Relaxed surfaces of MoMgB4 (Immm)

Miller indices refer to the conventional cell with roughly a = 3.0 Å, b = 5.3 Å, c = 6.5 Å. A slab's termination, or an adsorbate's site, needn't be the most stable one. Unless it was free, the lattice is the bulk crystal's, which may come from another functional.

A (112) slab (16 B, 4 Mg and 4 Mo atoms), relaxed in RPBE:
24
Lattice="4.541 0 0 -2.0841 5.7602 0 0 0 21.4957" pbc="T T F"
B 3.352 1.214 7.382
B 2.205 4.015 7.442
Mg -0.001 4.894 7.383
Mo 1.077 2.023 7.797
B 3.319 2.815 7.801
B 2.27 5.675 7.802
B 0.843 0.248 9.332
B -0.193 3.178 9.347
Mg 3.106 1.083 9.731
Mo 2.015 3.947 9.793
B 0.803 1.914 10.031
B -0.239 4.793 10.017
B 1.859 2.248 11.465
B 0.817 5.129 11.479
Mo 0.647 0.216 11.703
Mg -0.444 3.079 11.765
B 2.854 0.984 12.148
B 1.819 3.914 12.164
B 3.883 1.348 13.695
Mo 1.585 2.14 13.699
B 2.849 4.247 13.694
B 0.457 0.147 14.054
B -0.69 2.949 14.113
Mg 0.578 5.028 14.112

A (112) slab with N added as an adsorbate (32 B, 8 Mg, 8 Mo and 1 N atoms), relaxed in RPBE with the first 24 atoms held:
49
Lattice="2.4569 5.7602 0 -6.6252 5.7602 0 0 0 21.4957" pbc="T T F"
B -1.189 1.214 6.132
Mg -4.542 4.894 6.133
Mg -0.001 4.894 6.133
B -3.274 6.974 6.132
B -2.336 4.015 6.192
B -4.42 9.776 6.192
Mo -5.549 7.783 6.547
Mo -1.007 7.783 6.547
B -1.222 2.815 6.551
B -2.271 5.675 6.552
B 2.27 5.675 6.552
B -3.306 8.575 6.551
B -0.193 3.178 8.097
B -5.782 6.009 8.082
B -1.241 6.009 8.082
B -2.277 8.938 8.097
Mo -2.526 3.947 8.543
Mg -3.52 6.844 8.481
Mg 1.021 6.844 8.481
Mo -4.611 9.707 8.543
B 0.803 1.914 8.781
B -4.78 4.793 8.767
B -0.239 4.793 8.767
B -1.281 7.674 8.781
B -3.73 5.122 10.233
B 0.819 5.14 10.219
B -4.775 8.01 10.217
B -0.228 8.005 10.229
Mo -5.977 5.989 10.439
Mg -0.448 3.093 10.497
Mo -1.438 5.991 10.459
Mg -2.535 8.852 10.564
B -2.723 3.914 10.932
B -3.753 6.747 10.892
B 0.795 6.746 10.892
B -4.803 9.69 10.913
B -2.752 7.091 12.311
B -0.647 1.377 12.395
B -1.618 4.284 12.351
B -3.824 10.024 12.388
Mo -5.091 7.906 12.46
Mo -0.551 7.961 12.581
B -0.609 2.999 12.823
B -6.149 5.905 12.781
B -1.613 5.942 12.801
Mg 0.593 5.068 12.896
B -2.799 8.709 13.045
Mg -3.914 5.143 13.14
N -1.637 8.962 13.867
